Relaxed structures from a DFT study of the asymmetric 22.6° grain boundary (13 -11 3)/(7 13 -9) (Σ13) in fluorite CoSi2

They can include metastable forms and reference structures, such as a clean host or a free molecule. Learned potentials proposed many of the starting structures, and made any amorphous part.

A form of the boundary (96 Co and 192 Si atoms), relaxed in r2SCAN:
288
Lattice="9.9445 0 0.0083 -2.131 12.2826 0.0034 2.1443 -5.6683 29.647" pbc="T T T"
Si 8.865 3.844 0.133
Co 8.86 1.545 0.171
Si 6.77 11.526 0.224
Si 6.761 6.93 0.332
Co 6.724 4.629 0.492
Si 6.731 2.328 0.577
Co 4.64 7.713 0.735
Si 4.651 10.013 0.688
Si 4.596 5.409 0.865
Si 4.603 0.809 1.026
Co 2.497 10.78 1.04
Si 2.504 8.475 1.133
Si 2.463 3.879 1.33
Co 2.454 1.582 1.391
Si 0.368 11.563 1.444
Si 0.377 6.953 1.582
Si 0.318 2.348 1.817
Co 0.34 4.654 1.778
Co 8.192 7.728 1.938
Si 8.204 10.041 1.897
Si 8.144 5.425 2.11
Si 8.154 0.849 2.231
Si 6.07 8.537 2.32
Co 6.097 10.838 2.317
Si 6.004 3.94 2.564
Si 3.938 11.613 2.614
Co 6.023 1.634 2.678
Si 3.956 7.021 2.818
Si 3.878 2.414 2.989
Co 3.855 4.722 2.964
Si 1.807 10.073 3.112
Co 1.807 7.738 3.211
Si 1.716 0.893 3.443
Si 1.726 5.451 3.388
Si -0.307 8.581 3.502
Co -0.343 10.881 3.54
Si -0.37 3.937 3.827
Co 9.497 1.651 3.913
Si 9.606 -0.645 3.995
Si 7.495 7.054 4.004
Co 7.429 4.714 4.226
Si 7.389 2.425 4.321
Co 5.397 7.893 4.421
Si 5.419 10.173 4.365
Si 5.319 5.575 4.516
Si 5.317 0.938 4.732
Co 3.299 10.923 4.669
Si 3.245 8.596 4.759
Co 3.135 1.716 5.042
Si 3.103 4.035 5.011
Si 3.271 -0.607 5.083
Si 1.102 7.085 5.268
Si 0.979 2.322 5.568
Co -0.985 7.989 5.561
Co 0.875 4.634 5.726
Si 8.822 5.637 5.697
Si -0.947 10.254 5.653
Si 8.734 0.967 5.93
Si 6.8 8.69 6.015
Si 6.726 3.954 6.277
Co 6.896 11.019 6.298
Si 6.718 -0.612 6.389
Si 4.567 2.64 6.498
Si 4.69 7.175 6.46
Co 4.594 4.93 6.572
Co 6.604 1.603 6.701
Si 2.699 10.152 6.67
Si 2.468 5.72 6.881
Co 2.599 7.959 6.888
Si 2.516 0.894 7.099
Co 2.808 -1.355 7.247
Si 0.53 8.687 7.153
Si 8.215 7.183 7.402
Si -0.225 3.454 7.518
Co 0.252 1.17 7.653
Si 5.726 10.057 7.918
Si 0.704 -1.049 8.04
Si 4.636 -0.208 8.238
Si 6.698 5.453 8.23
Co 6.138 7.761 8.164
Co 7.593 3.425 8.389
Si 3.448 4.115 8.351
Co 4.011 1.929 8.509
Si 8.091 1.281 8.636
Co 1.259 4.702 8.622
Si 0.331 6.73 8.832
Si 3.854 7.97 8.807
Si 1.747 2.415 9.002
Co 4.738 5.782 9.163
Si 5.493 3.546 9.5
Si 7.502 9.112 9.468
Si 0.984 10.429 9.491
Co 8.137 6.934 9.57
Co 1.707 8.256 9.589
Si 8.942 4.745 9.664
Si 6.773 -0.75 9.85
Si 0.33 0.539 10.015
Si 2.575 6.08 9.989
Co 5.304 9.369 9.987
Co 1.003 -1.653 10.292
Co 4.645 -0.418 10.496
Si 6.023 7.174 10.466
Si -0.342 8.43 10.648
Si 3.95 1.731 10.704
Si 7.542 2.867 10.728
Si 3.157 9.612 10.832
Co 8.155 0.668 10.869
Si 1.119 4.094 10.984
Si 8.847 -1.492 11.248
Co 1.767 1.907 11.226
Si 4.667 5.238 11.409
Si 2.468 -0.293 11.455
Co 5.417 3.094 11.701
Si 6.079 0.894 11.844
Si 8.19 6.414 11.778
Co 8.955 4.25 11.894
Si 1.785 7.672 11.92
Si 9.591 2.059 12.102
Co 2.504 5.496 12.171
Si 5.325 8.831 12.291
Si 3.203 3.323 12.446
Si 1.063 -2.244 12.578
Co 6.05 6.65 12.615
Si 4.627 -1.042 12.817
Si 6.83 4.487 12.805
Co -0.326 7.864 12.831
Si 0.394 5.677 13.077
Co 3.194 9.074 13.06
Si 8.187 0.118 13.176
Co 8.88 -2.064 13.435
Si 3.902 6.885 13.384
Si 1.775 1.321 13.478
Co 2.499 -0.856 13.673
Si 7.488 8.056 13.73
Si 5.364 2.498 13.885
Co 6.066 0.297 14.036
Si 1.09 9.257 13.982
Si 8.92 3.705 14.15
Si 6.759 -1.873 14.325
Co 9.596 1.507 14.327
Si 2.505 4.925 14.431
Si 10.315 -0.667 14.578
Co 3.188 2.722 14.63
Si 3.915 0.543 14.823
Si 6.067 6.084 14.825
Co 6.795 3.905 15.017
Si -0.333 7.294 15.069
Si 7.478 1.702 15.217
Co 0.387 5.12 15.32
Si 3.223 8.5 15.323
Si 1.062 2.921 15.498
Co 3.917 6.33 15.611
Si 8.892 -2.631 15.665
Si 4.618 4.129 15.762
Si 2.494 -1.429 15.917
Co 7.483 7.483 15.975
Si 8.208 5.306 16.169
Co 1.102 8.69 16.212
Si 6.08 -0.258 16.263
Si 1.796 6.509 16.472
Co 6.789 -2.447 16.587
Si 9.588 0.95 16.571
Co 10.308 -1.237 16.816
Si 3.153 2.14 16.843
Si 5.355 7.669 16.831
Co 3.932 -0.023 17.032
Si 8.92 8.871 17.07
Si 6.779 3.304 17.201
Si 4.657 -2.205 17.357
Co 7.478 1.131 17.476
Si 0.391 4.568 17.546
Si 8.197 -1.045 17.727
Co 1.027 2.376 17.753
Si 3.903 5.733 17.804
Si 1.793 0.212 17.869
Co 4.566 3.532 17.946
Si 5.316 1.389 18.239
Si 7.514 6.92 18.192
Co 8.216 4.72 18.422
Si 1.135 8.119 18.4
Si 8.863 2.532 18.663
Si 6.826 -2.985 18.816
Co 1.828 5.959 18.779
Si 2.44 3.76 18.919
Si 6.032 4.895 18.943
Si 10.324 -1.803 19
Si 3.959 -0.547 19.181
Co 5.338 7.045 19.152
Co 8.98 8.28 19.356
Si 9.653 6.088 19.633
Co 4.678 -2.743 19.661
Si 7.407 0.547 19.659
Si 3.209 7.377 19.798
Si 1.04 1.882 19.984
Co 8.275 -1.629 20.058
Co 1.846 -0.307 20.078
Si 4.489 3.081 20.147
Si 8.999 -3.802 20.156
Si 2.481 -2.485 20.179
Co 5.244 0.845 20.485
Si 8.236 4.212 20.645
Si 6.128 -1.343 20.84
Si 9.652 -0.103 20.815
Co 8.724 1.925 21.026
Si 1.891 5.345 21.012
Co 5.971 4.698 21.138
Si 6.534 2.512 21.296
Co 2.39 3.202 21.258
Si 3.284 1.174 21.418
Si 5.346 6.835 21.409
Co 3.844 -1.134 21.484
Si 9.279 7.675 21.607
Si 4.256 -3.43 21.73
Co 9.73 5.457 21.994
Si 10.208 3.173 22.13
Si 1.768 -0.556 22.245
Co 7.175 7.982 22.401
Si 9.453 -2.06 22.494
Si 7.466 5.732 22.548
Co 7.383 -1.332 22.759
Si 7.515 0.906 22.766
Co 3.379 5.024 22.946
Si 7.283 -3.525 22.977
Co 5.388 1.697 23.075
Si 5.415 3.987 23.15
Si 5.293 -0.548 23.188
Co 3.087 -4.392 23.349
Si 3.265 7.239 23.258
Si 3.256 2.673 23.37
Si 3.182 -2.063 23.633
Si 1.249 5.66 23.717
Co 9.107 1.993 23.922
Si 10.929 -3.627 23.995
Si 1.16 0.99 23.951
Co 10.967 -1.362 24.086
Si 9.004 4.304 24.079
Si 8.881 -0.458 24.38
Si 6.879 2.592 24.637
Co 6.847 4.91 24.605
Si 6.711 7.234 24.565
Si 6.737 -1.969 24.889
Si 4.666 5.689 24.915
Co 6.683 -4.297 24.979
Si 4.664 1.052 25.131
Co 4.585 -1.267 25.227
Si 4.564 -3.546 25.283
Si 2.594 4.201 25.327
Co 2.553 1.913 25.422
Si 2.487 -0.427 25.643
Co 0.486 4.976 25.734
Si 0.377 7.271 25.653
Si 10.352 2.69 25.82
Co 10.325 -4.254 26.108
Si 10.289 -1.954 26.145
Si 8.267 5.733 26.205
Si 8.256 1.176 26.26
Co 8.175 -1.111 26.437
Si 8.175 -3.446 26.536
Co 6.127 1.905 26.683
Si 6.105 4.213 26.659
Si 6.026 -0.394 26.83
Si 6.044 -4.986 27.034
Co 3.959 4.993 26.969
Si 3.979 2.687 27.083
Co 3.885 -4.211 27.33
Si 3.913 -1.91 27.328
Si 1.829 5.778 27.416
Si 1.838 1.202 27.537
Co 1.791 -1.102 27.71
Si 1.778 -3.414 27.75
Si 9.665 4.279 27.83
Co 9.642 1.973 27.869
Si 9.605 -0.326 28.065
Si 9.614 -4.936 28.203
Si 7.519 2.747 28.318
Co 7.529 5.045 28.257
Si 7.478 -1.849 28.514
Co 7.485 -4.154 28.608
Si 5.38 5.818 28.621
Si 5.386 1.218 28.782
Co 5.343 -1.086 28.912
Si 5.331 -3.386 28.96
Si 3.252 4.299 29.07
Co 3.258 1.998 29.155
Si 3.221 -0.304 29.315
Si 3.213 -4.899 29.424
Si 1.118 2.782 29.515
Co 1.123 5.082 29.476

A form of the boundary (98 Co and 196 Si atoms), relaxed in r2SCAN:
294
Lattice="9.9445 0 -0.0003 -2.131 12.2826 -0.0062 -2.1089 -4.0802 30.2448" pbc="T T T"
Co 4.972 0 0
Si 2.866 9.974 0.009
Si 2.83 5.385 0.23
Si 2.841 0.789 0.368
Co 2.798 3.09 0.351
Si 0.747 8.462 0.462
Co 0.698 6.161 0.616
Si 0.676 3.856 0.772
Co -1.408 9.23 0.846
Si -1.416 11.552 0.829
Si 8.507 6.924 1.025
Si 8.499 2.34 1.201
Co 8.535 0.037 1.252
Si 6.412 10.018 1.282
Si 6.399 5.434 1.475
Si 6.394 0.819 1.61
Co 6.372 3.128 1.645
Si 4.308 8.501 1.728
Co 4.254 6.207 1.844
Si 4.227 3.903 1.956
Co 2.193 9.278 2.094
Si 2.148 11.598 2.067
Si 2.121 6.972 2.213
Si 0.068 10.107 2.338
Si 2.076 2.418 2.416
Co 2.134 0.126 2.456
Si -0.024 5.441 2.657
Si -0.024 0.858 2.898
Co -0.097 3.158 2.885
Si 7.831 8.547 2.91
Co 7.795 6.205 3.174
Si 7.751 3.916 3.281
Si 5.709 11.633 3.304
Si 5.669 7.026 3.45
Co 5.696 9.323 3.381
Co 5.706 0.129 3.687
Si 5.675 2.43 3.707
Si 3.572 10.077 3.765
Si 3.506 5.53 3.889
Co 3.51 3.224 4.043
Si 3.556 0.926 4.067
Si 1.486 8.603 4.132
Co 1.332 6.26 4.338
Co -0.601 9.547 4.368
Si 1.444 -0.468 4.527
Si 1.347 3.936 4.461
Si -0.702 7.18 4.562
Si 7.168 10.12 4.894
Si -0.806 2.444 4.95
Co 9.235 0.15 5.052
Si 7.123 5.419 5.244
Si 7.048 0.826 5.385
Co 4.961 6.33 5.495
Si 5.032 8.584 5.453
Si 4.904 4.059 5.566
Si 5 -0.595 5.652
Co 6.908 3.026 5.814
Si 2.791 7.139 5.818
Si 0.81 10.328 5.899
Co 2.849 9.423 5.982
Si 2.816 2.541 6.077
Co 3.002 0.293 6.29
Si 0.443 5.405 6.311
Si -1.156 8.758 6.272
Si 0.835 0.827 6.69
Co 0.598 3.131 6.654
Si 8.341 -0.775 6.813
Co 6.751 9.276 7.078
Si 5.271 1.755 7.199
Co 8.269 4.934 7.249
Si 7.504 7.015 7.267
Si 4.019 5.676 7.374
Co 6.173 -0.491 7.564
Si 8.523 2.787 7.637
Si 1.198 8.439 7.673
Si 4.534 9.45 7.702
Co 1.875 6.304 7.802
Si 2.328 4.061 7.976
Co 5.446 7.285 8.053
Si 3.884 -0.308 8.343
Si -1.781 10.675 8.318
Si 6.194 5.157 8.401
Co -1.032 8.563 8.434
Si -0.318 6.356 8.609
Co 2.577 9.88 8.673
Co 1.696 0.02 8.817
Si 7.494 0.827 8.874
Si 0.935 2.176 8.917
Si 3.31 7.657 9.002
Co 6.013 10.908 8.964
Co 5.33 1.119 9.419
Si 4.628 3.276 9.399
Si 6.753 8.705 9.361
Si 0.412 10.049 9.501
Si 8.235 4.43 9.661
Si 6.06 -1.093 9.933
Co -1.109 2.237 9.87
Si 1.795 5.646 10.03
Si -0.333 0.089 10.103
Co 2.491 3.431 10.114
Si 3.163 1.247 10.311
Si 5.367 6.79 10.336
Co 6.075 4.611 10.541
Si -1.043 7.99 10.655
Si 6.732 2.449 10.78
Co -0.331 5.819 10.83
Si 2.517 9.215 10.906
Si 0.363 3.634 11.033
Co 3.227 7.032 11.162
Si 6.051 10.373 11.234
Si 1.786 -0.663 11.398
Si 3.91 4.836 11.371
Co 6.761 8.193 11.509
Si 7.486 6.021 11.704
Co 0.374 9.459 11.699
Si 5.331 0.52 11.762
Si 1.081 7.248 11.993
Si -1.057 1.69 12.12
Co 3.922 10.616 12.08
Co -0.309 -0.487 12.291
Si 4.626 8.431 12.338
Si 2.494 2.883 12.384
Co 3.197 0.695 12.55
Si -1.749 9.615 12.601
Si 6.05 4.055 12.771
Si 3.923 -1.47 12.903
Co 6.754 1.865 12.967
Si -0.337 5.268 13.074
Si 7.501 -0.289 13.197
Co 0.37 3.083 13.247
Si 3.206 6.445 13.388
Si 1.091 0.911 13.469
Co 3.908 4.253 13.579
Si 6.75 7.628 13.725
Si 4.61 2.073 13.79
Co 7.467 5.454 13.914
Si 0.361 8.852 13.955
Si -1.766 3.279 14.102
Co 1.078 6.678 14.222
Si 3.918 10.015 14.306
Si 1.783 4.487 14.426
Si -0.339 -1.054 14.55
Co 4.615 7.836 14.554
Si 3.211 0.134 14.83
Si 5.328 5.656 14.754
Co -1.773 9.05 14.825
Si -1.058 6.87 15.047
Co 1.786 10.235 15.115
Si 6.762 1.317 15.196
Co 7.477 -0.863 15.418
Si 2.493 8.053 15.413
Si 0.376 2.531 15.489
Co 1.089 0.351 15.689
Si 6.043 9.241 15.693
Si 3.921 3.7 15.817
Si 1.786 -1.828 15.937
Co 4.626 1.509 16.021
Si 7.469 4.908 16.141
Si 5.342 -0.665 16.288
Co -1.764 2.734 16.329
Si -1.046 0.559 16.518
Si 1.094 6.114 16.453
Co 1.795 3.934 16.664
Si 4.613 7.276 16.773
Si 2.497 1.742 16.855
Co 5.333 5.104 16.995
Si -1.797 8.476 17.046
Si 6.041 2.919 17.169
Co -1.05 6.322 17.276
Si 1.781 9.657 17.34
Si -0.346 4.132 17.471
Si 7.453 -1.428 17.641
Co 2.506 7.492 17.693
Si 1.077 -0.244 17.905
Si 3.21 5.304 17.859
Co 6.013 8.674 17.952
Si 6.761 6.497 18.122
Co 1.782 -2.429 18.163
Si 4.623 0.939 18.25
Co 5.33 -1.272 18.543
Si -1.783 2.166 18.539
Si 0.373 7.667 18.481
Co -1.057 -0.006 18.734
Si 3.917 8.85 18.844
Si 1.793 3.351 18.872
Si -0.348 -2.186 19.008
Co 2.476 1.155 19.081
Si 5.341 4.553 19.21
Si 3.187 -1.028 19.337
Co 6.034 2.368 19.413
Si -1.028 5.738 19.462
Si 6.746 0.197 19.588
Co -0.371 3.576 19.701
Si 0.337 1.397 19.907
Si 2.541 6.94 19.932
Co 3.213 4.756 20.128
Si 6.037 8.098 20.14
Si 3.909 2.541 20.213
Si -0.356 9.28 20.31
Co 6.813 5.95 20.372
Si -2.532 3.757 20.582
Si 5.291 -1.862 20.742
Si 1.076 4.911 20.844
Co 0.374 7.068 20.823
Si -1.049 -0.518 20.882
Si 2.394 0.53 21.24
Co -0.309 -2.721 21.279
Si 4.768 6.011 21.326
Si -1.79 7.36 21.369
Co 4.008 8.167 21.426
Co 3.126 -1.693 21.57
Si 6.022 1.831 21.634
Co 6.735 -0.376 21.809
Si -0.49 3.03 21.841
Si 7.485 -2.488 21.925
Si 1.819 8.495 21.9
Co 0.258 0.902 22.19
Si 3.376 4.126 22.267
Co 3.829 1.883 22.441
Si 1.17 -1.263 22.541
Si 4.506 -0.252 22.569
Si -2.82 5.4 22.606
Co -0.469 8.678 22.679
Si 1.685 2.511 22.869
Si -1.8 1.172 22.975
Co -2.565 3.253 22.994
Si 0.433 6.432 23.044
Co -1.047 -1.089 23.164
Si -2.637 8.962 23.43
Co 5.106 5.056 23.589
Si 4.868 7.36 23.553
Si 5.26 2.782 23.931
Si 6.86 -0.571 23.971
Co 2.702 7.894 23.953
Si 2.888 5.646 24.166
Si 4.894 -2.141 24.343
Co 2.855 -1.236 24.26
Si 2.913 1.048 24.425
Co -1.204 5.161 24.429
Si 0.704 8.782 24.591
Co 0.743 1.857 24.748
Si 0.8 4.128 24.677
Si 0.672 -0.397 24.79
Si -1.344 7.361 24.857
Si -1.419 2.768 24.998
Co -3.532 8.037 25.191
Si -1.465 -1.933 25.348
Si 6.51 5.743 25.292
Si 6.406 1.008 25.681
Si 4.26 8.655 25.715
Si 4.357 4.251 25.782
Co 6.304 -1.36 25.875
Co 4.371 1.927 25.904
Si 4.218 -0.416 26.11
Co 2.194 4.963 26.2
Si 2.148 7.261 26.176
Si 2.198 2.657 26.353
Si 2.131 -1.89 26.478
Si 0.029 5.757 26.536
Co -0.003 8.058 26.555
Si 0.035 1.161 26.793
Si -0.005 -3.446 26.939
Co 0.008 -1.136 26.861
Si -2.047 4.271 26.962
Co -2.092 1.982 27.069
Si -2.127 -0.36 27.332
Si 5.728 7.329 27.345
Co 5.801 5.029 27.358
Si 5.728 2.746 27.586
Si 3.627 5.769 27.827
Co 3.57 8.062 27.787
Si 5.636 -1.92 27.905
Si 3.582 1.215 28.029
Co 3.511 -1.091 28.149
Si 3.556 -3.411 28.176
Si 1.477 4.284 28.287
Co 1.45 1.98 28.399
Si 1.396 -0.314 28.514
Co -0.668 5.059 28.598
Si -0.691 7.368 28.632
Si -0.695 2.753 28.768
Si -0.708 -1.831 28.96
Si -2.795 5.847 29.041
Co -2.831 8.15 28.991
Si -2.803 1.263 29.217
Si 7.12 -3.365 29.414
Co 7.112 -1.043 29.397
Si 5.028 4.331 29.47
Co 5.006 2.026 29.627
Si 4.957 -0.275 29.78
Co 2.906 5.097 29.892
Si 2.863 7.398 29.875
Si 2.874 2.802 30.012
Si 2.838 -1.787 30.234

A form of the boundary (105 Co and 210 Si atoms), relaxed in r2SCAN:
315
Lattice="9.9445 0 0.0007 -2.131 12.2826 -0.0118 1.3924 -5.2213 32.4769" pbc="T T T"
Si 8.9 3.843 0.04
Co -1.065 6.141 0
Si 6.746 11.525 0.235
Co 6.726 9.225 0.342
Si 6.745 6.922 0.383
Si 6.757 2.31 0.5
Co 6.748 0.016 0.633
Si 4.592 9.993 0.749
Co 4.642 3.104 0.867
Si 4.629 5.407 0.858
Si 4.613 0.802 0.983
Co 2.493 6.189 1.219
Si 2.481 8.495 1.214
Si 2.508 3.884 1.272
Si 0.348 11.572 1.452
Si 0.359 6.971 1.617
Co 0.328 9.275 1.568
Si 0.379 2.355 1.73
Co 0.348 0.056 1.853
Si 8.136 10.031 1.975
Co 8.178 3.133 2.094
Si 8.185 5.453 2.07
Si 8.155 0.826 2.254
Si 6.026 8.525 2.41
Si 6.046 3.926 2.501
Co 6.064 6.232 2.476
Si 3.909 11.61 2.71
Si 3.913 7 2.831
Co 3.904 9.309 2.876
Si 3.945 2.412 2.953
Co 3.9 0.112 3.068
Si 1.753 10.09 3.169
Co 1.826 3.173 3.347
Si 1.798 5.495 3.29
Si 1.766 0.87 3.456
Si -0.292 4.007 3.6
Si -0.4 8.596 3.631
Co -0.347 6.308 3.714
Si 7.443 11.621 3.892
Si 7.463 2.448 4.148
Si 7.444 7.043 4.132
Co 7.376 9.34 4.102
Co 7.446 0.107 4.395
Si 5.367 5.541 4.512
Si 5.277 10.099 4.514
Co 5.333 3.246 4.608
Si 5.321 0.952 4.654
Co 3.235 6.296 4.898
Si 3.196 8.604 4.927
Si 3.209 3.976 5.001
Si 3.15 -0.557 5.122
Co 1.032 9.393 5.24
Si 1.094 7.082 5.334
Si 1.13 2.499 5.388
Co 0.973 0.145 5.585
Co 8.968 3.421 5.62
Si -1.113 10.095 5.708
Si 8.887 1.065 5.798
Si 8.914 5.692 5.78
Si 6.8 4.024 6.143
Si 6.66 8.643 6.169
Co 6.752 6.332 6.295
Si 6.796 -0.653 6.477
Si 4.57 7.057 6.549
Co 4.632 0.317 6.703
Si 4.664 2.56 6.699
Si 2.473 10.338 6.661
Si 2.597 5.59 6.934
Co 4.468 9.251 7.015
Si 2.438 1.048 7.052
Co 2.501 3.342 7.227
Si 0.448 4.177 7.159
Si 0.36 8.68 7.317
Si 8.38 2.624 7.519
Si 10.035 -0.739 7.551
Co 0.546 6.383 7.576
Co 8.049 9.274 7.89
Si 8.336 6.98 7.96
Si 5.912 5.481 8.109
Co 6.339 3.203 8.323
Si 2.914 7.588 8.438
Co 7.943 -1.208 8.483
Si 7.096 0.855 8.519
Si 3.645 -0.41 8.569
Co 1.992 9.634 8.68
Si 0.787 2.302 8.918
Si 6.048 8.927 8.919
Co 1.495 0.184 9.027
Si 4.123 3.361 9.006
Si -0.19 10.225 9.233
Co 5.068 1.154 9.31
Si 5.775 -1.092 9.61
Si 7.789 4.555 9.583
Co 8.489 2.434 9.683
Si 1.395 5.819 9.688
Si 9.249 0.23 9.852
Co 2.143 3.7 9.967
Co -0.8 6.177 10.089
Si 4.957 6.963 10.081
Co 5.618 4.795 10.192
Si 8.382 8.343 10.173
Si 2.929 1.508 10.25
Si 6.353 2.585 10.611
Co 2.827 7.26 10.706
Si 0.001 3.894 10.773
Si 7.849 -1.693 10.908
Si 2.148 9.424 10.88
Si 3.531 5.057 11.123
Co 6.33 8.387 11.139
Si 1.424 -0.482 11.259
Si 7.092 6.243 11.367
Co -0.042 9.587 11.422
Si 4.988 0.661 11.581
Si 0.644 7.401 11.595
Co 5.731 -1.477 11.85
Si 8.517 1.858 11.906
Si 4.249 8.606 12.048
Co 9.244 -0.309 12.083
Si 2.131 3.084 12.175
Si 7.776 9.788 12.311
Co 2.844 0.904 12.418
Si 5.661 4.26 12.475
Si 3.533 -1.269 12.651
Si -0.729 5.488 12.67
Co 6.38 2.081 12.766
Si 7.127 -0.084 12.992
Co -0.017 3.324 12.969
Si 2.827 6.671 13.032
Si 0.7 1.122 13.255
Co 3.538 4.498 13.313
Si 6.378 7.843 13.394
Si 4.244 2.309 13.579
Co 7.121 5.665 13.56
Si -0.024 9.036 13.676
Co 0.681 6.845 13.825
Si 7.813 3.487 13.873
Si 5.686 -2.055 14.066
Si 1.408 4.683 14.155
Co 4.247 8.031 14.235
Si 9.225 -0.866 14.335
Si 4.985 5.868 14.457
Co 7.8 9.232 14.53
Si 2.821 0.328 14.651
Co 3.527 -1.862 14.848
Si 8.52 7.058 14.758
Si 6.376 1.508 14.988
Si 2.097 8.237 15.034
Co 7.107 -0.657 15.215
Si -0.017 2.72 15.222
Si 5.67 9.439 15.391
Co 0.687 0.539 15.483
Si 3.539 3.905 15.545
Si 1.4 -1.644 15.702
Co 4.231 1.727 15.797
Si 7.103 5.1 15.822
Si 4.95 -0.454 16.009
Co 7.804 2.92 16.095
Si 0.69 6.289 16.099
Si 8.516 0.772 16.367
Co 1.402 4.142 16.371
Si 4.256 7.516 16.457
Si 2.103 1.961 16.644
Co 4.975 5.334 16.668
Si 7.806 8.705 16.763
Si 5.667 3.156 16.92
Co 8.519 6.522 16.983
Si 3.536 -2.377 17.074
Si 9.223 4.342 17.243
Co 2.099 7.718 17.251
Si 7.109 -1.175 17.431
Si 2.83 5.553 17.478
Co 5.679 8.924 17.618
Si 0.686 0.003 17.708
Si 6.385 6.733 17.815
Co 1.406 -2.171 17.936
Si 4.221 1.193 18.009
Si -0.019 7.927 18.131
Co 4.959 -0.969 18.231
Si 7.797 2.378 18.31
Si 3.52 9.116 18.4
Co 8.525 0.217 18.641
Si 1.393 3.575 18.593
Si 9.23 -1.975 18.79
Co 2.085 1.396 18.906
Si 4.962 4.752 18.886
Si 2.828 -0.782 19.072
Co 5.668 2.564 19.152
Si 8.506 5.939 19.211
Si 6.379 0.39 19.434
Co 9.223 3.738 19.496
Si 2.079 7.145 19.474
Co 2.826 4.981 19.699
Si 9.935 1.574 19.796
Si 5.673 8.331 19.815
Si 3.545 2.802 19.99
Co 6.362 6.157 20.048
Si 1.43 -2.727 20.155
Si 7.075 3.977 20.29
Si 4.957 -1.545 20.417
Co -0.038 7.37 20.383
Si 0.689 5.203 20.56
Co 3.475 8.539 20.615
Si 8.562 -0.34 20.871
Si 4.218 6.401 20.884
Co 9.248 -2.526 21.043
Si 2.114 0.818 21.099
Si 7.782 7.543 21.207
Co 2.876 -1.325 21.327
Si 5.675 2.004 21.343
Si 7.058 -2.363 21.586
Si 1.357 8.754 21.558
Si 9.205 3.168 21.693
Co 6.379 -0.198 21.759
Si 2.853 4.477 21.855
Si 6.277 5.553 22.215
Si 0.824 -1.282 22.292
Co 3.588 2.266 22.274
Si 4.249 0.099 22.385
Co 10.006 0.884 22.376
Co 7.062 3.361 22.499
Si -0.043 6.832 22.613
Si 7.811 1.243 22.777
Co 0.717 4.627 22.783
Si 1.417 2.507 22.883
Si 3.431 8.153 22.856
Si 9.396 -3.164 23.232
Co 4.138 5.908 23.156
Co 7.71 6.878 23.439
Si 3.158 -1.865 23.547
Si 5.083 3.701 23.459
Si 8.419 4.759 23.548
Co 7.214 -2.573 23.785
Si 2.11 6.206 23.946
Si 5.561 7.471 23.897
Si 6.292 -0.526 24.027
Co 1.263 8.269 23.983
Co 2.867 3.858 24.142
Si 3.294 1.58 24.357
Si 0.869 0.081 24.506
Co 1.156 -2.213 24.576
Co 8.66 0.678 24.889
Si 0.826 4.437 24.946
Si -0.829 7.801 24.915
Si 8.846 -1.619 25.149
Co 6.705 3.719 25.239
Si 8.758 2.884 25.307
Si 6.768 6.013 25.414
Co 4.738 -2.19 25.451
Si 6.609 1.472 25.532
Si 6.733 -3.277 25.805
Si 4.542 4.501 25.767
Co 4.574 6.744 25.763
Si 4.636 0.004 25.916
Si 2.41 7.714 25.988
Co 2.454 0.73 26.17
Si 2.546 -1.582 26.297
Si 2.406 3.038 26.323
Si 0.292 1.369 26.686
Si 0.319 5.997 26.667
Si 10.318 -3.033 26.758
Co 0.237 3.64 26.846
Co 8.232 6.917 26.881
Si 8.112 -0.021 27.132
Si 8.076 4.563 27.078
Co 8.174 -2.331 27.226
Si 6.056 7.619 27.344
Si 6.01 -1.543 27.539
Si 5.997 3.085 27.464
Co 5.971 0.765 27.568
Si 3.885 6.109 27.811
Co 3.873 3.815 27.858
Si 3.929 -3.038 27.951
Si 3.839 1.521 27.954
Co 1.76 6.954 28.071
Si 1.762 0.018 28.334
Si 1.743 4.613 28.317
Co 1.83 -2.279 28.364
Si 1.763 -4.559 28.574
Si 9.606 -1.535 28.835
Co 9.553 0.754 28.751
Si 9.498 3.054 28.866
Si 7.44 6.191 29.01
Co 7.38 3.889 29.119
Si 7.408 1.567 29.176
Si 7.453 -3.028 29.297
Co 5.306 6.95 29.398
Si 5.261 4.649 29.513
Co 5.302 -2.248 29.59
Si 5.293 0.061 29.635
Si 5.296 -4.549 29.755
Co 3.142 0.829 29.99
Si 3.16 3.135 29.964
Si 3.18 -1.464 30.055
Si 1.051 6.236 30.211
Si 1.021 1.609 30.396
Co 1.028 3.929 30.372
Si 1.07 -2.97 30.491
Co 8.858 7.005 30.612
Si 8.826 4.706 30.736
Si 8.847 0.09 30.848
Co 8.877 -2.214 30.898
Si 8.857 -4.51 31.013
Co 6.713 0.872 31.247
Si 6.698 3.177 31.194
Si 6.725 -1.434 31.252
Si 4.593 6.259 31.483
Si 4.577 1.654 31.607
Co 4.563 3.957 31.599
Si 4.614 -2.932 31.716
Co 2.457 7.045 31.833
Si 2.449 4.752 31.966
Co 2.48 -2.164 32.124
Si 2.461 0.139 32.083
Si 2.46 -4.464 32.23
Si 0.306 3.219 32.426
